Relaxed surfaces of BaBi3O4ISe (C2/m)

Miller indices refer to the conventional cell with roughly a = 18.0 Å, b = 4.0 Å, c = 16.2 Å, beta = 132.4°. A slab's termination, or an adsorbate's site, needn't be the most stable one. Unless it was free, the lattice is the bulk crystal's, which may come from another functional.

A (100) slab (4 Ba, 12 Bi, 4 I, 16 O and 4 Se atoms), relaxed in r2SCAN with the first 12 atoms held:
40
Lattice="4.0792 0 0 0 16.6531 0 0 0 29.2475" pbc="T T F"
Bi 0 0.716 12.386
Bi 0 9.036 12.371
Ba 0 13.228 12.352
Bi 0 4.407 12.593
Se 2.04 2.991 14.098
I 2.04 15.449 14.504
I 2.04 11.343 14.744
Se 2.04 7.148 15.15
Bi 0 5.732 16.654
Bi 0 1.103 16.877
Bi 0 9.423 16.861
Ba 0 13.564 16.895
I 0 4.727 7.945
Se 0 0.521 8.405
Bi 2.04 15.822 9.791
Bi 2.04 2.829 9.971
Ba 2.04 6.809 9.969
Bi 2.04 10.946 10.038
O 0 10.746 10.901
O 2.04 12.769 10.939
O 0 2.7 11.178
O 2.04 4.579 11.206
O 2.04 0.822 11.257
O 0 7.276 11.31
O 0 15.56 11.293
O 2.04 9.275 11.434
O 2.04 0.864 17.813
O 0 2.863 17.937
O 2.04 5.559 18.041
O 2.04 9.317 17.991
O 0 11.232 17.954
O 0 7.439 18.069
O 2.04 14.023 18.309
O 0 16.046 18.347
Bi 2.04 15.846 19.21
Ba 2.04 3.33 19.279
Bi 2.04 7.31 19.276
Bi 2.04 10.97 19.456
Se 0 9.618 20.842
I 0 5.412 21.303

A (201) slab (6 Ba, 18 Bi, 6 I, 24 O and 6 Se atoms), relaxed in r2SCAN with the first 38 atoms held:
60
Lattice="4.0792 0 0 -2.0396 24.3333 0 0 0 32.9643" pbc="T T F"
Bi 2.04 20.239 12.34
O 0 15.562 12.48
I 2.04 2.66 12.584
Bi 0 9.921 12.696
O 2.04 13.773 12.974
O 0 12.008 13.578
Bi 2.04 15.859 13.855
I 0 23.121 13.968
O 2.04 10.218 14.072
Bi 0 5.541 14.212
O 0 7.589 14.563
Bi 2.04 12.26 14.695
O 2.04 5.599 15.196
Ba 0 1.524 15.408
Se 0 19.209 15.538
Se 0 14.924 15.697
Ba 2.04 8.276 15.827
O 0 4.201 16.039
Bi 2.04 21.873 16.54
O 2.04 2.211 16.672
Bi 2.04 4.258 17.023
O 2.04 23.915 17.163
I 0 11.012 17.267
Bi 2.04 18.274 17.38
O 0 22.125 17.657
O 2.04 20.36 18.261
Bi 0 24.212 18.539
I 0 7.14 18.651
O 0 18.571 18.755
Bi 2.04 13.894 18.895
O 2.04 15.941 19.246
Bi 0 20.612 19.378
O 0 13.951 19.88
Ba 2.04 9.876 20.092
Se 0 3.228 20.221
Se 2.04 23.277 20.381
Ba 0 16.628 20.51
O 2.04 12.553 20.722
I 2.04 18.653 8.081
Bi 0 21.442 9.574
O 0 23.495 9.974
O 2.04 21.581 10.568
Ba 0 17.563 10.657
Se 2.04 10.932 10.951
Ba 2.04 24.298 11.063
O 0 20.151 11.382
Bi 0 13.488 11.905
O 2.04 18.17 12.022
Bi 2.04 5.814 21.176
O 0 10.609 21.353
Bi 0 12.688 21.702
O 2.04 7.835 21.76
Bi 2.04 2.256 22.061
O 0 6.002 22.33
O 2.04 4.298 22.948
I 2.04 15.584 23.11
Bi 0 8.069 23.237
O 0 2.541 23.337
Bi 0 4.52 24.023
Se 2.04 7.129 24.962
